Relaxed surfaces of WCoB (Pnma)

Miller indices refer to the conventional cell with roughly a = 5.7 Å, b = 3.2 Å, c = 6.6 Å. A slab's termination, or an adsorbate's site, needn't be the most stable one. Unless it was free, the lattice is the bulk crystal's, which may come from another functional.

A (210) slab (20 B, 20 Co and 20 W atoms), relaxed in r2SCAN:
60
Lattice="6.5721 0 0 0 8.6153 0 0 0 24.5319" pbc="T T F"
B 5.746 2.243 7.468
B 4.113 6.551 7.468
W 5.381 0.001 7.723
W 4.477 4.309 7.723
Co 3.716 1.898 7.956
Co 6.142 6.206 7.956
Co 0.362 3.858 8.065
Co 2.924 8.166 8.065
W 1.141 1.443 8.435
B 2.387 3.447 8.363
W 2.145 5.75 8.435
B 0.899 7.754 8.363
B 4.096 0.416 9.528
B 5.763 4.724 9.528
W 5.427 2.385 9.753
W 4.432 6.693 9.753
Co 3.665 4.224 10.041
Co 6.193 8.532 10.041
Co 2.905 1.939 10.21
Co 0.381 6.247 10.21
W 1.166 3.806 10.525
W 2.12 8.113 10.525
B 0.831 1.475 10.734
B 2.455 5.783 10.734
B 4.106 2.835 11.657
B 5.753 7.142 11.657
W 4.435 0.506 11.849
W 5.423 4.814 11.849
Co 6.191 2.355 12.199
Co 3.667 6.663 12.199
Co 0.381 0.07 12.333
Co 2.905 4.378 12.333
W 2.137 1.919 12.683
W 1.149 6.226 12.683
B 0.82 3.898 12.875
B 2.467 8.206 12.875
B 5.741 0.95 13.797
B 4.118 5.257 13.797
W 4.452 2.927 14.007
W 5.406 7.235 14.007
Co 3.667 0.486 14.322
Co 6.191 4.793 14.322
Co 0.379 2.509 14.491
Co 2.907 6.816 14.491
W 1.145 0.04 14.779
W 2.141 4.347 14.779
B 2.477 2.009 15.004
B 0.809 6.316 15.004
W 5.431 0.982 16.096
W 4.427 5.29 16.096
B 5.673 3.286 16.169
B 4.185 7.594 16.169
Co 3.648 2.874 16.466
Co 6.21 7.182 16.466
Co 2.856 0.527 16.576
Co 0.43 4.834 16.576
W 1.191 2.424 16.809
W 2.095 6.731 16.809
B 0.827 0.182 17.064
B 2.459 4.49 17.064

A (112) slab (20 B, 20 Co and 20 W atoms), relaxed in r2SCAN:
60
Lattice="6.5487 0 0 3.1902 8.6486 0 0 0 24.463" pbc="T T F"
B 5.6 6.39 7.528
Co 6.848 8.122 7.513
B 1.646 4.257 7.6
Co 1.21 2.342 7.934
W 3.464 5.746 7.853
W 5.307 1.346 7.95
Co 3.442 3.293 8.002
B 3.017 1.306 8.218
W 5.891 4.144 8.167
W 4.517 8.331 8.284
Co 7.537 6.043 8.363
B 8.822 7.746 8.353
B 6.619 2.39 9.604
Co 5.379 6.257 9.562
B 4.134 4.572 9.655
W 1.844 3.947 9.879
W 7.016 8.18 9.928
Co 6.251 0.412 10.082
Co 1.92 1.412 10.068
W 4.329 2.254 10.212
W 2.904 6.515 10.336
B 7.203 5.922 10.548
B 4.73 8.064 10.585
Co 5.979 4.216 10.662
Co 3.756 4.419 11.65
B 2.537 2.736 11.745
B 5.016 0.588 11.756
W 6.815 2.123 11.957
W 5.395 6.348 12.097
Co 7.83 7.247 12.209
Co 3.504 8.223 12.254
W 2.749 0.473 12.366
W 7.877 4.699 12.506
B 5.606 4.085 12.718
B 3.128 6.234 12.707
Co 4.388 2.403 12.813
Co 2.165 2.606 13.801
B 0.941 0.9 13.915
B 6.604 7.406 13.878
W 5.24 0.306 14.127
W 3.815 4.568 14.251
Co 6.224 5.409 14.395
Co 8.442 6.409 14.381
W 4.318 7.29 14.535
W 6.3 2.874 14.584
B 4.009 2.249 14.808
Co 2.765 0.565 14.901
B 8.073 4.432 14.859
Co 0.607 0.779 16.1
B 9.061 7.724 16.11
B 5.127 5.516 16.245
W 6.817 7.139 16.179
W 2.253 2.677 16.296
Co 4.701 3.529 16.461
Co 6.934 4.479 16.529
W 2.837 5.475 16.513
W 4.68 1.076 16.61
B 2.544 0.431 16.935
B 6.498 2.565 16.863
Co 4.486 7.348 16.95

A (001) slab (8 B, 8 Co and 8 W atoms), relaxed in r2SCAN:
24
Lattice="3.232 0 0 0 5.6956 0 0 0 27.1181" pbc="T T F"
Co 0.808 0.87 7.513
B 0.808 4.365 7.978
W 2.424 2.769 8.169
W 2.424 5.529 9.059
B 0.808 1.576 9.478
Co 0.808 3.661 9.948
Co 2.424 2.039 10.629
B 2.424 4.162 11.112
W 0.808 0.162 11.409
W 0.808 3.001 12.422
B 2.424 1.299 12.728
Co 2.424 4.883 13.176
Co 0.808 0.813 13.942
B 0.808 4.397 14.39
W 2.424 2.695 14.697
W 2.424 5.533 15.709
B 0.808 1.534 16.007
Co 0.808 3.656 16.489
Co 2.424 2.034 17.17
B 2.424 4.119 17.64
W 0.808 0.167 18.059
W 0.808 2.927 18.949
B 2.424 1.33 19.141
Co 2.424 4.825 19.606

A (101) slab (12 B, 12 Co and 12 W atoms), relaxed in r2SCAN:
36
Lattice="3.232 0 0 0 8.6967 0 0 0 26.9277" pbc="T T F"
Co 0.808 1.488 7.427
B 2.424 6.42 7.678
Co 0.808 5.222 7.886
W 2.424 3.207 8.348
B 2.424 0.83 8.487
W 0.808 7.787 8.46
B 0.808 4.109 9.772
W 2.424 5.836 9.835
W 0.808 1.733 10.026
Co 2.424 8.463 10.402
B 0.808 7.231 10.826
Co 2.424 3.519 10.969
Co 0.808 5.17 11.678
B 2.424 1.473 11.76
Co 0.808 0.24 12.154
W 2.424 6.98 12.589
W 0.808 2.834 12.839
B 2.424 4.581 12.857
W 2.424 0.896 14.089
B 0.808 7.846 14.07
W 0.808 5.447 14.338
Co 2.424 3.491 14.773
B 0.808 2.258 15.168
Co 2.424 7.257 15.25
Co 0.808 0.211 15.959
B 2.424 5.195 16.101
Co 0.808 3.964 16.526
W 2.424 1.997 16.901
W 0.808 6.591 17.092
B 2.424 8.318 17.155
B 0.808 2.9 18.44
W 2.424 4.64 18.468
W 0.808 0.523 18.58
Co 2.424 7.205 19.042
B 0.808 6.007 19.25
Co 2.424 2.242 19.5

A (013) slab (24 B, 24 Co and 24 W atoms), relaxed in r2SCAN:
72
Lattice="5.6956 0 0 0 11.7135 0 0 0 24.6251" pbc="T T F"
W 0.156 3.47 7.594
B 1.256 5.501 7.607
W 2.691 9.327 7.594
B 1.592 11.357 7.607
Co 2.023 1.727 7.737
Co 0.825 7.584 7.737
Co 4.909 5.822 7.934
Co 3.635 11.679 7.934
B 4.116 2.018 8.022
B 4.427 7.875 8.022
W 2.973 4.032 8.206
W 5.571 9.889 8.206
W 0.136 0.809 9.04
W 2.712 6.666 9.04
B 1.325 2.893 9.416
B 1.523 8.749 9.416
Co 0.782 4.902 9.506
Co 2.066 10.759 9.506
Co 4.879 3.13 9.772
B 4.383 5.144 9.805
Co 3.665 8.986 9.772
B 4.16 11.001 9.805
W 3.012 1.362 10.027
W 5.531 7.219 10.027
W 2.699 3.994 10.984
W 0.149 9.851 10.984
B 1.281 0.203 11.167
Co 0.809 2.207 11.248
B 1.566 6.06 11.167
Co 2.039 8.064 11.248
Co 4.889 0.446 11.508
Co 3.654 6.302 11.508
B 4.387 2.47 11.669
B 4.156 8.327 11.669
W 5.538 4.543 11.837
W 3.005 10.4 11.837
W 2.69 1.313 12.788
W 0.158 7.17 12.788
B 1.539 3.387 12.957
B 1.309 9.243 12.957
Co 2.042 5.411 13.117
Co 0.806 11.268 13.117
Co 3.657 3.65 13.377
Co 4.887 9.506 13.377
B 4.129 5.653 13.458
B 4.414 11.51 13.458
W 5.547 1.863 13.641
W 2.996 7.719 13.641
W 0.165 4.495 14.598
W 2.683 10.351 14.598
B 1.535 0.712 14.82
B 1.313 6.569 14.82
Co 2.031 2.727 14.853
Co 0.817 8.584 14.853
Co 3.63 0.955 15.119
Co 4.914 6.812 15.119
B 4.173 2.964 15.209
B 4.37 8.821 15.209
W 2.983 5.047 15.585
W 5.56 10.904 15.585
W 0.125 1.825 16.419
W 2.723 7.682 16.419
B 1.268 3.839 16.603
B 1.58 9.696 16.603
Co 2.061 0.035 16.691
Co 0.787 5.891 16.691
Co 4.871 4.13 16.888
Co 3.673 9.986 16.888
B 4.103 0.356 17.018
W 3.004 2.387 17.032
B 4.44 6.213 17.018
W 5.539 8.243 17.032
